Relaxed surfaces of Pr2NiSn6 (Cmmm)

Miller indices refer to the conventional cell with roughly a = 4.4 Å, b = 23.6 Å, c = 4.5 Å. A slab's termination, or an adsorbate's site, needn't be the most stable one. Unless it was free, the lattice is the bulk crystal's, which may come from another functional.

A (010) slab (1 Ni, 2 Pr and 6 Sn atoms), relaxed in r2SCAN with the first 4 atoms held:
9
Lattice="4.395 0 0 0 4.4767 0 0 0 24.8356" pbc="T T F"
Sn 2.197 0 10.844
Sn 0 2.238 10.857
Pr 0 0 13.392
Sn 2.197 2.238 14.263
Sn 2.197 0 7.805
Sn 0 2.238 7.779
Ni 2.197 2.238 9.378
Sn 0 2.238 16.289
Pr 2.197 0 16.787

A (130) slab (3 Ni, 6 Pr and 18 Sn atoms), relaxed in r2SCAN:
27
Lattice="4.4767 0 0 0 13.5262 0 0 0 26.0908" pbc="T T F"
Sn 2.238 7.928 7.766
Sn 2.238 3.299 8.179
Sn 0 13.467 8.519
Pr 0 10.01 8.986
Pr 0 5.81 9.131
Ni 2.238 1.045 9.357
Sn 0 2.523 10.02
Sn 2.238 12.135 10.364
Sn 2.238 8.151 10.606
Sn 2.238 5.381 11.555
Sn 2.238 1.342 11.944
Sn 0 11.145 12.253
Pr 0 7.823 12.921
Ni 2.238 12.455 13.045
Pr 0 3.561 13.17
Sn 0 0.239 13.837
Sn 2.238 10.042 14.146
Sn 2.238 6.003 14.536
Sn 2.238 3.233 15.485
Sn 2.238 12.776 15.727
Sn 0 8.861 16.071
Ni 2.238 10.339 16.734
Pr 0 5.574 16.96
Pr 0 1.374 17.105
Sn 0 11.444 17.572
Sn 2.238 8.085 17.912
Sn 2.238 3.456 18.325

A (041) slab (3 Ni, 6 Pr and 18 Sn atoms), relaxed in r2SCAN:
27
Lattice="4.395 0 0 -2.1975 14.8209 0 0 0 24.5536" pbc="T T F"
Sn 0 6.575 7.885
Sn 0 11.125 7.925
Sn 2.197 14.494 7.913
Pr 0 3.129 8.146
Ni 0 13.463 8.934
Sn 2.197 5.229 9.212
Pr 2.197 8.771 9.302
Sn 2.197 1.171 9.592
Sn 2.197 12.086 9.74
Sn 0 2.567 11.337
Pr 0 5.983 11.498
Sn 0 13.585 11.548
Sn 0 9.527 11.652
Ni 2.197 1.352 12.277
Sn 2.197 7.998 12.902
Sn 2.197 3.94 13.006
Pr 2.197 11.543 13.056
Sn 0 0.137 13.216
Sn 0 5.439 14.814
Sn 2.197 1.534 14.961
Pr 0 8.754 15.252
Sn 0 12.296 15.342
Ni 2.197 4.063 15.62
Pr 2.197 14.397 16.408
Sn 0 3.032 16.641
Sn 2.197 6.4 16.629
Sn 2.197 10.95 16.668

A (131) slab (8 Ni, 16 Pr and 48 Sn atoms), relaxed in r2SCAN:
72
Lattice="6.2735 0 0 2.9634 25.4265 0 0 0 27.2144" pbc="T T F"
Ni 6.287 0.818 8.352
Sn 6.211 20.742 8.741
Sn 1.596 8.088 8.793
Sn 6.309 11.869 8.844
Sn 4.68 24.483 8.75
Sn 7.567 24.488 8.789
Sn 3.026 11.924 8.86
Pr 4.665 8.983 9.217
Pr 3.002 21.603 9.165
Pr 3.036 5.015 9.364
Pr 7.649 17.655 9.369
Sn 4.518 18.567 9.448
Sn 6.177 5.914 9.478
Sn 1.672 1.966 9.817
Sn 4.63 1.995 9.818
Sn 6.22 14.611 9.832
Sn 3.005 14.658 9.885
Ni 6.112 25.366 10.886
Ni 1.498 12.656 10.998
Sn 3.079 10.693 11.646
Sn 6.221 10.677 11.642
Sn 4.553 23.372 11.551
Sn 7.687 23.381 11.58
Sn 4.672 6.98 11.79
Sn 3.015 19.655 11.764
Pr 6.124 20.43 12.048
Pr 6.285 3.833 12.134
Pr 1.511 7.748 12.106
Pr 4.632 16.53 12.148
Sn 3.145 4.596 12.517
Sn 7.763 17.285 12.53
Sn 1.557 0.893 12.702
Sn 4.769 0.87 12.689
Sn 3.113 13.597 12.781
Sn 6.182 13.632 12.776
Ni 4.677 11.565 13.646
Ni 3.02 24.254 13.568
Sn 4.584 22.222 14.433
Sn 7.788 22.187 14.438
Sn 3.177 9.499 14.512
Sn 6.238 9.522 14.525
Sn 1.589 5.796 14.698
Sn 6.208 18.534 14.685
Pr 3.223 2.644 15.108
Pr 4.722 6.56 15.08
Pr 3.066 19.288 15.067
Pr 7.847 15.388 15.167
Sn 6.335 3.413 15.424
Sn 4.682 16.164 15.45
Sn 6.284 12.438 15.634
Sn 4.619 25.126 15.568
Sn 7.75 25.141 15.572
Sn 3.144 12.447 15.664
Ni 6.2 23.163 16.216
Ni 1.585 10.452 16.329
Sn 4.693 21.161 17.329
Sn 3.062 8.427 17.397
Sn 6.378 8.398 17.396
Sn 7.751 21.208 17.382
Sn 4.831 4.479 17.736
Pr 1.698 5.378 17.85
Sn 3.18 17.252 17.766
Pr 6.322 18.164 17.845
Pr 6.342 1.409 17.997
Pr 4.695 14.215 18.05
Sn 3.138 2.304 18.422
Sn 6.404 11.331 18.426
Sn 4.671 23.895 18.354
Sn 7.662 23.95 18.37
Sn 3.017 11.336 18.464
Sn 7.76 15.077 18.474
Ni 4.72 9.574 18.862

A (110) slab (3 Ni, 6 Pr and 18 Sn atoms), relaxed in r2SCAN with the first 9 atoms held:
27
Lattice="4.4767 0 0 0 12.0135 0 0 0 27.8971" pbc="T T F"
Sn 2.238 4.459 12.101
Pr 0 7.205 12.612
Sn 2.238 9.697 13.075
Sn 2.238 0.708 13.638
Pr 0 3.201 14.102
Sn 2.238 5.947 14.613
Sn 0 9.308 15.238
Ni 2.238 10.808 15.517
Sn 0 0.294 15.796
Sn 2.238 5.687 7.687
Pr 0 8.023 8.292
Sn 2.238 10.574 8.786
Sn 2.238 1.408 9.322
Pr 0 4.055 9.646
Sn 2.238 6.759 10.315
Sn 0 10.139 10.849
Ni 2.238 11.605 11.281
Sn 0 1.151 11.399
Sn 2.238 3.648 16.42
Pr 0 6.324 17.082
Sn 2.238 8.852 17.311
Sn 2.238 0.025 17.866
Pr 0 2.439 18.554
Sn 2.238 4.785 19.044
Sn 0 8.632 19.541
Ni 2.238 10.107 19.501
Sn 0 11.43 20.043

A (151) slab (4 Ni, 8 Pr and 24 Sn atoms), relaxed in r2SCAN:
36
Lattice="6.2735 0 0 1.424 14.1764 0 0 0 24.3245" pbc="T T F"
Sn 1.513 5.314 7.858
Sn 4.558 5.361 7.887
Sn 1.481 11.689 7.936
Pr 2.904 8.511 7.964
Sn 6.051 9.425 8.255
Ni 3.057 3.335 8.54
Pr 4.557 12.517 8.533
Sn 1.414 1.385 8.723
Sn 4.739 1.381 8.711
Sn 1.488 3.898 10.529
Sn 4.65 3.86 10.507
Pr 6.186 6.901 10.462
Sn 4.544 10.074 10.716
Ni 6.223 1.776 11.001
Sn 3.052 7.563 10.997
Pr 1.395 10.778 11.119
Sn 2.933 13.811 11.207
Sn 6.12 13.803 11.189
Sn 1.57 2.1 13.117
Sn 4.657 2.108 13.136
Pr 3.108 5.133 13.205
Sn 1.45 8.348 13.328
Ni 4.554 14.135 13.324
Sn 6.232 5.837 13.609
Sn 3.015 12.013 13.796
Sn 6.126 12.051 13.817
Pr 4.59 9.01 13.863
Sn 1.665 0.35 15.601
Sn 4.613 0.353 15.613
Pr 6.219 3.394 15.791
Ni 1.446 12.576 15.785
Sn 4.726 6.486 16.069
Sn 3.022 4.222 16.388
Pr 1.599 7.4 16.361
Sn 6.219 10.55 16.438
Sn 2.99 10.597 16.467

A (061) slab (4 Ni, 8 Pr and 24 Sn atoms), relaxed in r2SCAN with the first 15 atoms held:
36
Lattice="4.395 0 0 -2.1975 17.8847 0 0 0 27.784" pbc="T T F"
Sn 0 16.877 11.559
Ni 2.197 1.681 11.892
Sn 2.197 4.369 12.224
Sn 0 12.939 12.648
Sn 0 0.665 13.047
Pr 0 9.413 13.267
Pr 2.197 15.195 13.472
Sn 0 6.058 13.693
Sn 2.197 11.669 14.091
Sn 2.197 2.354 14.515
Ni 2.197 5.042 14.848
Sn 2.197 7.731 15.181
Sn 0 16.3 15.604
Sn 0 4.027 16.003
Pr 0 12.775 16.223
Sn 2.2 16.932 7.822
Sn 0.002 13.784 8.523
Ni 0.002 16.278 9.044
Sn 2.196 0.989 9.283
Sn 0 9.337 9.567
Sn 2.199 15.034 10.156
Pr -0.001 6.022 10.457
Pr 2.198 11.745 10.471
Sn 0 2.672 10.574
Sn 2.197 8.284 11.13
Pr 0 0.719 16.455
Sn 0 9.536 16.605
Sn 2.197 15.059 17.154
Sn 2.197 5.72 17.446
Ni 2.198 8.34 17.707
Sn 2.198 10.832 18.234
Sn 2.198 1.909 18.595
Sn 0.001 7.551 18.86
Pr 0 16.531 19.016
Pr 0.001 4.156 19.257
Sn 0 0.827 20.175

A (150) slab (4 Ni, 8 Pr and 24 Sn atoms), relaxed in r2SCAN:
36
Lattice="4.4767 0 0 0 16.1314 0 0 0 27.545" pbc="T T F"
Pr 0 13.198 7.954
Sn 0 0.515 8.088
Sn 2.238 3.852 8.488
Sn 2.238 11.137 8.674
Sn 2.238 8.271 8.951
Ni 2.238 1.405 9.161
Sn 2.238 14.967 9.589
Pr 0 6.04 9.972
Sn 0 2.683 10.129
Pr 0 10.191 10.821
Sn 0 13.557 11.197
Sn 2.238 1.101 11.76
Sn 2.238 7.987 11.865
Sn 2.238 5.078 12.221
Ni 2.238 14.613 12.255
Sn 2.238 11.964 12.657
Sn 0 15.749 13.307
Pr 0 3.003 13.452
Pr 0 7.141 14.093
Sn 0 10.526 14.238
Sn 2.238 14.312 14.888
Sn 2.238 5.067 15.324
Ni 2.238 11.663 15.29
Sn 2.238 2.158 15.68
Sn 2.238 9.043 15.785
Sn 0 12.719 16.348
Pr 0 16.084 16.724
Sn 0 7.461 17.416
Pr 0 4.104 17.573
Sn 2.238 11.308 17.956
Ni 2.238 8.739 18.384
Sn 2.238 1.873 18.594
Sn 2.238 15.139 18.871
Sn 2.238 6.292 19.057
Sn 0 9.63 19.457
Pr 0 13.078 19.591

A (111) slab (8 Ni, 16 Pr and 48 Sn atoms), relaxed in r2SCAN:
72
Lattice="6.2735 0 0 3.079 23.829 0 0 0 27.9957" pbc="T T F"
Ni 6.276 0.229 8.42
Pr 3.148 4.49 8.441
Sn 6.33 5.484 8.383
Sn 7.855 17.301 8.356
Pr 4.675 16.307 8.455
Sn 4.772 22.449 9.231
Sn 7.663 22.451 9.237
Sn 3.168 10.659 9.3
Sn 6.17 10.663 9.301
Sn 1.658 1.701 9.568
Sn 4.628 1.709 9.573
Sn 3.123 13.542 9.631
Sn 6.207 13.556 9.641
Sn 4.636 7.046 10.035
Sn 6.174 18.903 9.989
Pr 1.511 7.893 10.303
Pr 3.043 19.714 10.285
Ni 6.226 23.817 11.092
Ni 4.688 11.909 11.213
Pr 6.283 4.069 11.402
Pr 7.819 15.948 11.409
Sn 3.165 4.922 11.565
Sn 4.704 16.799 11.575
Sn 4.659 22.051 12.219
Sn 7.824 22.088 12.224
Sn 3.119 10.157 12.303
Sn 6.287 10.191 12.307
Sn 4.749 1.347 12.628
Sn 1.568 1.364 12.619
Sn 3.111 13.295 12.703
Sn 6.282 13.279 12.717
Sn 1.578 6.615 13.326
Sn 3.12 18.517 13.319
Pr 4.725 7.433 13.4
Pr 6.268 19.329 13.351
Ni 1.595 11.513 14.038
Ni 3.139 23.405 13.958
Pr 3.204 3.655 14.595
Pr 4.74 15.589 14.644
Sn 6.35 4.474 14.669
Sn 7.887 16.401 14.677
Sn 4.725 21.639 15.279
Sn 7.897 21.623 15.293
Sn 3.18 9.742 15.367
Sn 6.36 9.725 15.377
Sn 1.642 0.898 15.688
Sn 4.809 0.932 15.693
Sn 3.183 12.83 15.772
Sn 6.349 12.867 15.776
Sn 4.763 6.167 16.431
Sn 6.304 18.119 16.42
Pr 1.646 7.02 16.594
Pr 3.188 18.97 16.587
Ni 6.32 23.009 16.783
Ni 4.782 11.101 16.904
Pr 6.418 3.196 17.693
Pr 7.964 15.204 17.711
Sn 3.292 4.043 17.961
Sn 4.833 16.015 18.006
Sn 3.3 9.38 18.422
Sn 6.27 9.388 18.427
Sn 4.801 21.362 18.355
Sn 7.884 21.376 18.365
Sn 1.758 0.426 18.694
Sn 4.76 0.43 18.696
Sn 3.344 12.466 18.759
Sn 6.236 12.469 18.764
Pr 6.332 18.611 19.54
Sn 1.599 5.605 19.613
Pr 4.781 6.599 19.555
Ni 1.652 10.86 19.576
Sn 3.152 17.617 19.64
